Relaxed structures from a DFT study of interstitial H in amorphous In-Ga-Zn oxide (In:Ga:Zn = 1:2:1)

They can include metastable forms and reference structures, such as a clean host or a free molecule. Learned potentials proposed many of the starting structures, and made any amorphous part.

A periodic cell (Ga36HIn18O99Zn18, charge +1), relaxed in r2SCAN:
172
Lattice="12.8074 0 0 0 12.8074 0 0 0 12.8074" pbc="T T T"
Zn 2.46 9.595 0.035
Ga 12.533 8.346 0.149
O 10.121 0.168 0.158
O 4.128 8.475 0.189
O 8.527 2.638 0.325
Ga 1.537 5.545 0.348
O 11.471 9.875 0.462
Ga 8.376 12.282 0.548
O 6.934 6.686 0.642
O 2.615 1.908 0.741
In 4.702 6.349 0.708
Zn 5.786 9.48 0.688
O 5.561 11.412 0.661
O 0.397 12.579 0.734
O 8.563 10.431 0.793
Ga 11.193 5.476 0.876
O 5.583 1.737 1.198
O 11.315 7.321 1.212
Zn 11.761 1.166 1.355
O 1.095 9.14 1.406
O 0.098 5.085 1.514
Ga 1.951 0.448 1.627
In 4.093 3.157 1.597
O 2.715 6.289 1.617
O 9.65 5.023 1.797
Ga 9.149 3.224 1.942
O 5.281 4.817 2.041
Zn 8.169 6.31 1.992
In 12.497 10.778 1.998
O 7.846 0.106 2.164
O 6.551 8.929 2.337
Ga 8.238 9.592 2.417
In 5.682 12.682 2.367
O 10.674 2.38 2.528
O 3.44 12.659 2.568
In 2.424 7.996 2.753
O 11.244 12.371 2.778
O 0.684 1.272 2.854
Ga 10.935 7.824 2.942
O 9.074 7.926 2.92
O 7.901 3.031 3.249
O 3.343 9.769 3.307
Zn 9.391 12.595 3.326
Zn 0.401 5.573 3.366
O 3.155 2.912 3.479
O 11.566 9.442 3.482
O 0.975 11.514 3.598
Ga 5.539 5.585 3.665
O 4.494 7.186 3.662
O 7.377 5.858 3.832
O 9.001 10.623 3.789
Ga 2.797 11.45 3.83
Ga 1.4 2.58 3.938
O 6.191 11.097 3.934
In 5.231 9.173 4.037
O 11.667 6.615 4.137
Ga 12.501 12.793 4.099
Ga 11.296 2.965 4.152
O 0.119 3.847 4.168
O 5.778 1.057 4.293
O 1.64 6.766 4.4
Ga 7.484 1.757 4.518
Zn 8.226 4.334 4.703
Zn 8.195 7.347 4.777
O 8.884 0.661 5.004
O 11.784 1.421 5.046
O 10.14 4.153 5.009
Ga 10.719 10.094 4.996
O 4.707 4.781 5.09
Zn 3.374 6.196 5.11
In 3.961 1.881 5.154
Ga 7.742 10.451 5.193
O 6.971 8.712 5.274
O 3.64 12.338 5.264
Zn 5.53 12.157 5.436
O 1.836 1.762 5.535
Ga 10.837 5.734 5.582
O 11.717 11.574 5.59
O 7.208 3.087 5.859
O 1.488 9.328 5.927
O 9.572 6.969 6.064
In 0.405 7.497 6.096
O 4.532 9.47 6.129
O 9.281 9.878 6.181
O 11.656 8.951 6.368
In 10.523 0.602 6.532
O 6.965 11.517 6.467
O 12.264 5.673 6.708
Ga 0.174 10.485 6.735
O 3.87 7.026 6.833
O 1.371 11.906 6.848
O 6.812 6.119 6.928
Ga 1.048 0.905 6.976
O 4.511 2.545 7.009
In 5.663 4.331 6.955
Ga 2.957 8.743 6.951
Zn 3.269 11.556 6.996
In 5.947 8.041 7.087
Ga 9.818 8.443 7.233
Zn 7.756 2.415 7.586
O 9.693 2.27 7.655
O 12.218 0.985 7.765
O 1.801 4.688 7.929
O 1.63 7.537 7.944
Ga 7.807 12.013 7.96
O 9.611 12.182 7.989
Zn 3.045 3.222 8.167
O 8.02 8.057 8.204
Ga 0.047 4.921 8.328
Ga 2.975 6.124 8.27
O 3.121 10.027 8.318
O 4.686 12.167 8.256
O 2.05 1.551 8.36
Ga 7.974 6.047 8.396
O 7.278 4.051 8.553
O 4.433 4.918 8.591
O 9.774 5.632 8.649
O 0.121 10.135 8.655
O 7.423 0.864 8.782
Zn 10.165 3.744 8.785
O 5.33 8.669 8.983
O 10.361 8.739 8.984
Ga 5.05 10.522 9.053
Zn 9.441 1.006 9.186
O 7.054 10.985 9.357
In 3.566 0.709 9.474
O 12.068 3.531 9.456
O 12.414 6.184 9.54
Ga 1.762 10.441 9.491
Zn 12.597 1.467 9.551
In 8.338 9.348 9.893
Ga 11.582 9.888 9.954
O 2.966 6.521 10.118
O 3.54 2.811 10.176
O 2.205 12.046 10.164
O 7.688 5.872 10.336
In 10.55 6.825 10.287
In 1.039 7.416 10.267
Zn 6.606 0.029 10.355
Ga 7.629 3.994 10.387
O 9.179 3.023 10.457
O 10.727 0.881 10.551
In 4.528 4.632 10.699
In 4.15 8.179 10.754
O 2.103 9.181 10.84
O 9.934 10.626 10.804
O 4.704 10.344 10.892
O 12.463 11.36 11.039
O 4.859 0.377 11.084
O 11.989 8.42 11.052
O 0.814 1.308 11.159
H 6.051 9.557 11.203
Ga 12.054 3.978 11.333
O 5.311 6.49 11.432
O 9.059 7.894 11.431
O 6.275 3.383 11.452
Ga 10.864 12.101 11.507
O 6.813 9.006 11.553
In 2.189 2.743 11.737
O 0.981 4.403 11.732
Ga 7.224 7.061 11.696
Ga 1.127 12.352 11.713
O 10.968 5.392 11.849
Ga 9.868 2.009 11.928
O 7.571 0.457 11.976
Ga 4.362 11.752 12.113
O 0.994 7.115 12.365
Zn 9.791 9.367 12.513
O 11.417 2.749 12.593
Ga 6.785 2.053 12.688
O 3.502 4.474 12.656
O 2.626 11.588 12.758

A periodic cell (Ga36HIn18O99Zn18, charge +1), relaxed in HSE06:
172
Lattice="12.8074 0 0 0 12.8074 0 0 0 12.8074" pbc="T T T"
Zn 2.447 9.583 0.023
Ga 12.499 8.391 0.143
O 10.13 0.158 0.151
O 4.108 8.428 0.169
O 8.553 2.605 0.325
Ga 1.389 5.615 0.402
O 11.478 9.93 0.449
Ga 8.394 12.268 0.548
In 4.675 6.267 0.635
O 6.893 6.673 0.618
Zn 5.731 9.444 0.709
O 5.536 11.381 0.674
O 0.419 12.589 0.742
O 2.631 1.92 0.764
O 8.565 10.421 0.799
Ga 11.11 5.538 0.87
O 5.614 1.715 1.198
O 11.24 7.382 1.189
Zn 11.775 1.175 1.368
O 1.088 9.128 1.413
Ga 1.957 0.464 1.639
In 4.14 3.13 1.606
O 12.798 5.159 1.556
O 2.687 6.256 1.561
O 9.584 5.036 1.763
Ga 9.151 3.224 1.937
Zn 8.104 6.326 2
In 12.502 10.786 2.006
O 5.254 4.828 2.061
O 7.846 0.077 2.159
O 6.533 8.923 2.349
Ga 8.211 9.602 2.423
In 5.69 12.66 2.36
O 10.689 2.415 2.524
O 3.441 12.639 2.557
In 2.442 7.97 2.731
O 11.248 12.379 2.78
O 0.692 1.276 2.865
Ga 10.902 7.845 2.94
O 9.045 7.933 2.928
O 7.911 3.021 3.247
O 3.332 9.75 3.303
Zn 9.385 12.585 3.341
Zn 0.359 5.584 3.415
O 3.179 2.882 3.483
O 11.535 9.46 3.472
O 0.974 11.519 3.593
Ga 5.512 5.605 3.67
O 4.455 7.195 3.661
O 7.351 5.862 3.845
O 8.976 10.622 3.795
Ga 2.798 11.435 3.817
Ga 1.421 2.576 3.944
O 6.176 11.082 3.928
In 5.214 9.169 4.048
O 11.627 6.637 4.135
Ga 12.5 12.794 4.099
Ga 11.307 2.972 4.154
O 0.138 3.837 4.167
O 5.784 1.049 4.291
O 1.626 6.788 4.391
Ga 7.482 1.761 4.524
Zn 8.226 4.33 4.69
Zn 8.185 7.353 4.779
O 8.896 0.686 5.005
O 11.784 1.423 5.041
O 10.151 4.17 4.995
Ga 10.725 10.095 5.008
O 4.702 4.817 5.106
Zn 3.358 6.218 5.132
In 3.964 1.857 5.155
Ga 7.734 10.436 5.199
O 6.952 8.708 5.287
O 3.64 12.319 5.256
Zn 5.535 12.151 5.421
O 1.845 1.754 5.535
Ga 10.83 5.748 5.589
O 11.72 11.576 5.59
O 7.211 3.091 5.861
O 1.486 9.336 5.941
O 9.555 6.962 6.079
In 0.406 7.516 6.105
O 4.524 9.447 6.13
O 9.278 9.861 6.171
O 11.656 8.952 6.362
In 10.535 0.626 6.533
O 6.98 11.532 6.454
O 12.265 5.689 6.705
Ga 0.176 10.493 6.734
O 3.861 7.026 6.859
O 1.364 11.914 6.854
Ga 1.053 0.91 6.98
O 4.511 2.567 6.979
In 5.659 4.338 6.952
O 6.794 6.121 6.964
Ga 2.949 8.74 6.966
Zn 3.26 11.554 6.997
In 5.933 8.033 7.094
Ga 9.803 8.439 7.234
Zn 7.775 2.427 7.592
O 9.71 2.282 7.664
O 12.227 1.017 7.768
O 1.807 4.693 7.936
O 1.615 7.533 7.928
Ga 7.816 12.013 7.953
O 9.618 12.194 7.958
Zn 3.053 3.218 8.169
O 8.018 8.051 8.217
O 2.073 1.541 8.348
Ga 0.062 4.954 8.331
Ga 2.975 6.123 8.29
O 3.107 10.028 8.321
O 4.675 12.158 8.265
Ga 7.975 6.048 8.41
O 7.285 4.051 8.562
O 4.435 4.908 8.605
O 9.774 5.632 8.669
O 0.112 10.147 8.652
O 7.446 0.858 8.781
Zn 10.205 3.744 8.805
O 5.314 8.674 8.969
O 10.353 8.747 8.975
Ga 5.046 10.52 9.058
Zn 9.469 0.993 9.175
O 7.067 10.975 9.339
In 3.558 0.693 9.486
O 12.109 3.562 9.484
O 12.419 6.208 9.541
Ga 1.751 10.448 9.49
Zn 12.634 1.487 9.562
In 8.341 9.341 9.89
Ga 11.571 9.899 9.939
O 2.936 6.563 10.108
O 3.558 2.781 10.166
O 2.197 12.049 10.157
Zn 6.615 0.021 10.346
O 7.7 5.857 10.346
In 10.554 6.833 10.284
In 1.029 7.446 10.262
Ga 7.686 3.985 10.381
O 9.227 3.025 10.465
O 10.742 0.871 10.553
In 4.632 4.554 10.678
In 4.147 8.168 10.739
O 2.09 9.189 10.834
O 9.94 10.633 10.793
O 4.709 10.32 10.893
O 11.968 8.443 11.041
O 12.479 11.376 11.032
O 4.862 0.343 11.073
O 0.881 1.337 11.162
H 6.057 9.533 11.195
O 6.34 3.332 11.42
Ga 12.089 3.983 11.366
O 5.31 6.474 11.381
O 9.063 7.891 11.42
O 6.824 8.989 11.52
Ga 10.881 12.093 11.511
Ga 7.211 7.057 11.683
Ga 1.14 12.369 11.716
In 2.258 2.77 11.764
O 1.013 4.401 11.833
O 10.992 5.4 11.845
Ga 9.902 1.997 11.927
O 7.57 0.423 11.982
Ga 4.365 11.729 12.109
O 0.93 7.151 12.357
Zn 9.791 9.373 12.507
O 11.445 2.735 12.586
O 3.694 4.37 12.611
Ga 6.816 2.022 12.686
O 2.628 11.572 12.735

A periodic cell (Ga36HIn18O99Zn18, charge -1), relaxed in r2SCAN:
172
Lattice="12.8074 0 0 0 12.8074 0 0 0 12.8074" pbc="T T T"
Zn 2.481 9.611 0.019
O 10.008 0.03 0.143
Ga 12.578 8.327 0.153
O 4.126 8.5 0.263
Ga 8.219 12.062 0.32
O 8.451 2.946 0.384
Ga 1.56 5.466 0.356
O 11.521 9.858 0.42
Zn 5.951 9.483 0.489
O 2.559 1.853 0.729
O 6.982 6.564 0.735
O 5.491 11.387 0.664
O 0.319 12.571 0.736
In 4.71 6.43 0.849
Ga 11.228 5.492 0.911
O 8.654 10.227 0.896
Zn 11.595 1.082 1.241
O 5.536 1.766 1.207
O 11.345 7.329 1.257
O 1.104 9.142 1.405
Ga 1.914 0.383 1.609
In 3.998 3.137 1.595
O 0.118 5.058 1.552
O 2.696 6.284 1.671
Ga 9.19 3.263 1.991
O 9.765 5.05 1.963
In 12.45 10.759 1.992
O 7.784 12.789 1.96
O 5.226 4.769 2.057
Zn 8.218 6.245 2.073
O 6.51 8.913 2.276
In 5.661 12.66 2.342
O 10.683 2.351 2.535
Ga 8.229 9.469 2.476
O 3.412 12.627 2.576
In 2.383 8.006 2.749
O 11.194 12.351 2.765
O 0.707 1.207 2.907
O 9.075 7.841 3.039
Ga 10.936 7.783 2.994
Zn 9.288 12.524 3.179
O 7.926 2.997 3.282
O 3.307 9.748 3.349
Zn 0.426 5.559 3.397
O 3.14 2.893 3.501
O 11.532 9.426 3.488
O 4.527 7.141 3.642
O 0.928 11.463 3.599
Ga 5.538 5.515 3.683
O 8.975 10.584 3.81
Ga 2.753 11.434 3.845
O 7.368 5.786 3.891
O 6.175 11.079 3.929
Ga 1.392 2.537 3.964
In 5.227 9.151 3.976
Ga 12.458 12.772 4.078
Ga 11.305 2.946 4.152
O 0.125 3.826 4.178
O 11.695 6.603 4.203
O 5.757 1.026 4.289
O 1.642 6.77 4.428
Ga 7.463 1.72 4.533
Zn 8.245 4.275 4.757
O 8.86 0.592 4.919
Zn 8.16 7.269 4.877
O 10.16 4.13 5.043
Ga 10.676 10.08 5.002
O 11.782 1.407 5.056
O 4.686 4.763 5.121
Zn 3.387 6.221 5.113
In 3.961 1.88 5.184
Ga 7.721 10.435 5.203
O 6.957 8.691 5.251
O 3.591 12.341 5.275
Zn 5.467 12.093 5.431
O 1.838 1.828 5.603
Ga 10.846 5.712 5.634
O 11.659 11.569 5.582
O 7.176 3.049 5.869
O 1.467 9.328 5.937
O 9.573 6.938 6.128
In 0.395 7.491 6.132
O 4.516 9.445 6.081
O 9.25 9.841 6.202
O 11.645 8.955 6.365
In 10.477 0.579 6.496
O 6.92 11.493 6.464
Ga 0.141 10.478 6.742
O 12.272 5.648 6.761
O 3.867 7.024 6.844
O 1.29 11.942 6.779
O 6.809 6.149 6.94
Ga 1.008 0.939 7.008
O 4.522 2.554 7.031
In 5.65 4.354 6.989
Ga 2.952 8.764 6.953
Zn 3.175 11.639 7.041
In 5.925 8.074 7.074
Ga 9.795 8.438 7.287
O 9.626 2.255 7.616
Zn 7.668 2.374 7.611
O 12.166 1.01 7.771
O 9.545 12.171 7.94
O 1.796 4.691 8.031
O 1.637 7.542 7.955
Ga 7.738 11.986 7.974
Zn 3.039 3.213 8.19
O 4.646 12.189 8.236
O 2.1 1.515 8.349
Ga 2.984 6.15 8.306
O 8.003 8.088 8.259
O 3.067 10.073 8.29
Ga 0.03 4.895 8.401
Ga 7.961 6.097 8.426
O 7.236 4.044 8.531
O 4.41 4.906 8.625
O 9.744 5.627 8.677
O 0.114 10.15 8.657
O 7.358 0.833 8.789
Zn 10.086 3.728 8.77
O 5.288 8.718 8.931
O 10.43 8.621 8.988
Zn 9.366 0.99 9.137
Ga 5.01 10.563 9.086
O 6.988 10.982 9.365
In 3.596 0.71 9.521
O 11.975 3.516 9.477
Ga 1.756 10.442 9.534
Zn 12.409 1.423 9.594
O 12.451 6.185 9.588
Ga 11.566 9.829 9.945
O 3.062 6.619 10.138
In 8.131 9.303 10.057
O 3.483 2.808 10.228
O 2.149 12.088 10.17
O 7.592 5.882 10.322
In 10.576 6.809 10.305
In 1.097 7.414 10.31
O 9.116 3.09 10.439
Ga 7.54 4.011 10.375
O 10.593 0.838 10.526
Zn 6.73 12.795 10.52
In 4.418 4.66 10.761
O 9.909 10.524 10.757
In 4.423 8.226 10.861
O 2.016 9.217 10.896
O 4.493 10.403 10.856
O 12.392 11.372 11.002
O 4.916 0.362 11.105
O 12.009 8.388 11.078
O 0.68 1.297 11.166
Ga 11.892 3.86 11.391
O 6.171 3.501 11.475
O 9.074 7.83 11.466
O 6.608 8.728 11.513
Ga 10.758 12.047 11.464
O 5.263 6.371 11.608
In 2.073 2.707 11.738
Ga 1.041 12.345 11.708
O 7.754 0.974 11.849
O 0.817 4.319 11.773
Ga 7.241 6.976 11.792
H 7.617 11.404 11.797
Ga 9.551 1.927 11.916
O 10.912 5.356 11.906
Ga 4.312 11.756 12.113
O 1.001 7.044 12.394
Zn 9.837 9.281 12.533
O 11.196 2.597 12.567
O 3.287 4.435 12.706
Ga 6.754 2.264 12.769
O 2.564 11.645 12.786

A periodic cell (Ga36HIn18O99Zn18, charge -1), relaxed in HSE06:
172
Lattice="12.8074 0 0 0 12.8074 0 0 0 12.8074" pbc="T T T"
Zn 2.478 9.598 0.008
O 10.008 0.022 0.119
Ga 12.585 8.328 0.161
O 4.128 8.479 0.24
Ga 8.233 12.046 0.322
O 8.456 2.919 0.384
Ga 1.557 5.471 0.368
O 11.541 9.86 0.426
Zn 5.927 9.471 0.5
O 2.564 1.863 0.743
O 6.967 6.558 0.73
O 5.476 11.38 0.66
O 0.329 12.576 0.742
In 4.694 6.407 0.825
Ga 11.226 5.511 0.909
O 8.679 10.219 0.905
Zn 11.583 1.073 1.227
O 5.541 1.768 1.207
O 11.338 7.342 1.258
O 1.112 9.132 1.414
Ga 1.914 0.391 1.615
In 4.009 3.132 1.607
O 0.111 5.085 1.559
O 2.699 6.304 1.664
O 9.752 5.053 1.93
Ga 9.201 3.265 1.978
In 12.453 10.759 1.994
O 7.78 12.769 1.953
O 5.202 4.783 2.07
Zn 8.205 6.25 2.075
O 6.512 8.918 2.284
In 5.662 12.653 2.327
O 10.703 2.373 2.519
Ga 8.226 9.477 2.478
O 3.413 12.611 2.563
In 2.386 8.007 2.757
O 11.194 12.35 2.759
O 0.723 1.202 2.922
O 9.072 7.846 3.037
Ga 10.931 7.793 2.993
Zn 9.28 12.513 3.193
O 7.945 2.995 3.274
Zn 0.419 5.561 3.413
O 3.308 9.741 3.357
O 3.155 2.876 3.509
O 11.515 9.436 3.483
O 0.929 11.463 3.589
Ga 5.534 5.535 3.687
O 4.525 7.156 3.657
O 8.961 10.581 3.821
Ga 2.755 11.43 3.835
O 7.365 5.792 3.897
O 6.169 11.073 3.917
Ga 1.406 2.529 3.974
In 5.227 9.155 3.982
Ga 11.317 2.95 4.142
Ga 12.456 12.771 4.069
O 0.141 3.817 4.172
O 11.684 6.61 4.195
O 5.759 1.029 4.281
O 1.639 6.788 4.432
Ga 7.461 1.732 4.526
Zn 8.255 4.272 4.743
O 8.859 0.61 4.916
Zn 8.168 7.284 4.868
O 11.772 1.405 5.041
O 10.176 4.144 5.025
Ga 10.691 10.079 5.014
O 4.7 4.796 5.135
Zn 3.392 6.244 5.125
In 3.964 1.868 5.188
Ga 7.724 10.42 5.215
O 6.949 8.689 5.265
O 3.598 12.331 5.268
Zn 5.483 12.101 5.405
O 1.846 1.816 5.606
Ga 10.85 5.724 5.63
O 11.667 11.573 5.58
O 7.176 3.058 5.857
O 1.473 9.33 5.95
O 9.57 6.935 6.134
In 0.401 7.502 6.143
O 4.511 9.427 6.085
O 9.259 9.822 6.197
O 11.661 8.96 6.354
In 10.484 0.598 6.491
O 6.921 11.487 6.459
Ga 0.15 10.482 6.743
O 12.268 5.666 6.764
O 1.297 11.942 6.795
O 3.864 7.024 6.869
Ga 1.019 0.934 7.016
O 4.521 2.581 7.006
In 5.644 4.37 6.998
O 6.79 6.168 6.992
Ga 2.948 8.758 6.966
Zn 3.184 11.622 7.033
In 5.909 8.076 7.077
Ga 9.795 8.431 7.297
O 9.632 2.267 7.61
Zn 7.675 2.389 7.6
O 12.174 1.026 7.762
O 1.629 7.535 7.946
O 9.536 12.188 7.906
O 1.793 4.695 8.04
Ga 7.734 11.984 7.968
Zn 3.046 3.216 8.199
O 2.12 1.514 8.342
Ga 2.978 6.149 8.319
O 8.025 8.102 8.288
O 3.067 10.062 8.299
O 4.63 12.183 8.253
Ga 0.033 4.914 8.404
O 7.222 4.04 8.53
Ga 7.959 6.119 8.452
O 4.396 4.892 8.645
O 9.733 5.632 8.702
O 0.111 10.163 8.655
O 7.357 0.833 8.767
Zn 10.085 3.734 8.784
O 5.308 8.729 8.931
O 10.482 8.594 8.97
Zn 9.361 0.991 9.113
Ga 5.005 10.565 9.097
O 6.991 10.988 9.366
In 3.571 0.695 9.533
O 11.977 3.534 9.481
Ga 1.75 10.44 9.53
Zn 12.398 1.435 9.597
O 12.464 6.189 9.604
Ga 11.575 9.815 9.942
O 3.063 6.659 10.131
In 8.109 9.309 10.074
O 2.139 12.081 10.169
O 3.471 2.796 10.253
O 7.579 5.872 10.331
In 10.586 6.818 10.303
In 1.099 7.418 10.325
O 9.102 3.084 10.434
Ga 7.533 4.004 10.365
Zn 6.713 0.019 10.497
O 10.581 0.831 10.506
O 9.909 10.511 10.736
In 4.425 4.63 10.771
In 4.449 8.209 10.853
O 1.964 9.23 10.901
O 4.48 10.379 10.857
O 12.382 11.375 11.002
O 4.898 0.34 11.095
O 11.998 8.385 11.091
O 0.698 1.291 11.158
Ga 11.896 3.868 11.395
Ga 10.746 12.043 11.435
O 6.176 3.486 11.471
O 9.07 7.834 11.45
O 6.605 8.711 11.512
O 5.253 6.347 11.599
Ga 1.035 12.338 11.709
O 7.75 0.966 11.839
In 2.068 2.701 11.758
O 0.818 4.303 11.806
Ga 7.246 6.969 11.795
H 7.627 11.382 11.805
Ga 9.546 1.92 11.9
O 10.923 5.364 11.906
Ga 4.302 11.739 12.107
O 0.995 7.04 12.396
O 11.192 2.586 12.537
Zn 9.856 9.283 12.525
O 3.292 4.436 12.718
Ga 6.76 2.252 12.766
O 2.559 11.636 12.773

A periodic cell (Ga36In18O99Zn18), relaxed in r2SCAN:
171
Lattice="12.8074 0 0 0 12.8074 0 0 0 12.8074" pbc="T T T"
Ga 12.551 8.333 0.148
O 10.096 0.155 0.16
O 4.147 8.5 0.227
O 8.512 2.636 0.338
Ga 1.597 5.505 0.341
Zn 5.944 9.503 0.449
O 11.447 9.832 0.502
Ga 8.345 12.269 0.537
O 5.584 11.434 0.623
O 2.611 1.853 0.742
O 6.99 6.596 0.722
O 8.519 10.409 0.745
O 0.355 12.559 0.737
In 4.737 6.417 0.824
Ga 11.249 5.444 0.881
O 5.578 1.723 1.218
O 11.372 7.281 1.24
Zn 11.751 1.126 1.358
O 1.105 9.163 1.379
O 0.154 5.036 1.512
Ga 1.97 0.364 1.592
In 4.071 3.134 1.595
O 2.727 6.305 1.648
O 9.721 4.982 1.83
Ga 9.171 3.196 1.947
Zn 8.245 6.254 2.037
In 12.489 10.762 2
O 5.273 4.779 2.055
O 7.84 0.086 2.164
O 6.531 8.973 2.233
Ga 8.231 9.569 2.391
In 5.674 12.649 2.372
O 10.691 2.347 2.538
O 3.446 12.614 2.585
In 2.394 8.02 2.73
O 11.239 12.352 2.79
O 0.711 1.22 2.861
Ga 10.949 7.809 2.944
O 9.085 7.913 2.921
O 7.93 3.008 3.264
O 3.333 9.751 3.329
Zn 9.384 12.568 3.323
Zn 0.431 5.566 3.364
O 3.171 2.893 3.484
O 11.577 9.423 3.495
O 4.557 7.152 3.625
O 0.968 11.478 3.607
Ga 5.577 5.535 3.677
O 8.995 10.598 3.768
Ga 1.416 2.548 3.919
O 7.414 5.816 3.864
O 6.193 11.087 3.94
Ga 2.788 11.427 3.861
In 5.253 9.153 3.96
O 11.68 6.594 4.136
Ga 12.504 12.77 4.106
Ga 11.321 2.957 4.154
O 0.144 3.83 4.151
O 5.773 1.026 4.311
O 1.653 6.783 4.403
Ga 7.474 1.732 4.519
Zn 8.263 4.294 4.735
Zn 8.217 7.324 4.795
O 8.878 0.637 5.002
O 10.176 4.142 5.032
Ga 10.729 10.068 5.008
O 11.8 1.41 5.053
O 4.714 4.775 5.105
Zn 3.406 6.226 5.09
In 3.976 1.885 5.174
O 6.983 8.696 5.228
Ga 7.745 10.439 5.18
O 3.626 12.339 5.282
Zn 5.503 12.096 5.465
O 1.848 1.802 5.552
Ga 10.862 5.737 5.597
O 11.693 11.571 5.592
O 7.194 3.069 5.855
O 1.492 9.358 5.929
O 9.591 6.967 6.085
In 0.434 7.511 6.119
O 4.547 9.459 6.07
O 9.279 9.858 6.175
O 11.667 8.951 6.378
In 10.51 0.6 6.527
O 6.965 11.479 6.481
O 12.291 5.681 6.722
O 3.894 7.036 6.823
Ga 0.167 10.495 6.751
O 1.319 11.959 6.801
O 6.82 6.13 6.943
Ga 2.983 8.778 6.936
Ga 1.018 0.957 6.974
O 4.51 2.561 7.03
In 5.662 4.347 6.978
Zn 3.204 11.645 7.038
In 5.953 8.063 7.05
Ga 9.807 8.446 7.27
O 9.668 2.274 7.643
Zn 7.723 2.394 7.582
O 12.191 1.025 7.768
O 1.668 7.57 7.941
O 1.826 4.738 7.989
Ga 7.804 11.984 7.979
O 9.604 12.186 7.988
Zn 3.043 3.25 8.184
O 8.016 8.065 8.227
Ga 3.024 6.178 8.3
O 3.096 10.085 8.284
O 4.661 12.221 8.258
O 2.031 1.582 8.362
Ga 0.065 4.951 8.358
Ga 7.973 6.061 8.422
O 7.278 4.042 8.543
O 4.443 4.922 8.624
O 9.774 5.642 8.668
O 0.111 10.168 8.66
O 7.405 0.853 8.774
Zn 10.138 3.75 8.774
O 5.33 8.738 8.912
O 10.376 8.706 9.001
Ga 5.014 10.57 9.076
Zn 9.413 1.018 9.178
O 12.04 3.555 9.443
O 7.019 11.014 9.394
In 3.534 0.733 9.5
Ga 1.765 10.441 9.513
Zn 12.564 1.476 9.557
O 12.463 6.229 9.558
In 8.14 9.284 10
Ga 11.561 9.873 9.952
O 3.089 6.652 10.128
O 2.128 12.091 10.145
O 3.49 2.832 10.207
O 7.66 5.848 10.348
In 10.585 6.851 10.291
In 1.12 7.431 10.307
Zn 6.575 0.037 10.358
Ga 7.589 3.977 10.383
O 10.689 0.88 10.548
O 9.15 3.017 10.454
In 4.473 4.633 10.752
In 4.453 8.229 10.838
O 9.878 10.603 10.797
O 2.033 9.235 10.881
O 4.522 10.43 10.854
O 4.842 0.43 11.1
O 12.001 8.427 11.075
O 12.405 11.356 11.05
O 0.744 1.314 11.18
Ga 12.026 3.981 11.323
O 6.245 3.349 11.451
O 9.08 7.866 11.461
O 6.624 8.737 11.478
Ga 10.796 12.087 11.485
O 5.306 6.351 11.576
O 0.951 4.404 11.691
Ga 1.071 12.35 11.707
In 2.131 2.728 11.767
Ga 7.261 6.984 11.777
Ga 9.841 2.007 11.927
O 10.961 5.398 11.858
O 7.568 0.466 11.966
Ga 4.345 11.785 12.114
O 1.009 7.081 12.387
Zn 9.803 9.357 12.492
O 11.386 2.758 12.591
Ga 6.767 2.043 12.697
O 3.371 4.435 12.713
Zn 2.493 9.609 12.801
O 2.6 11.658 12.786
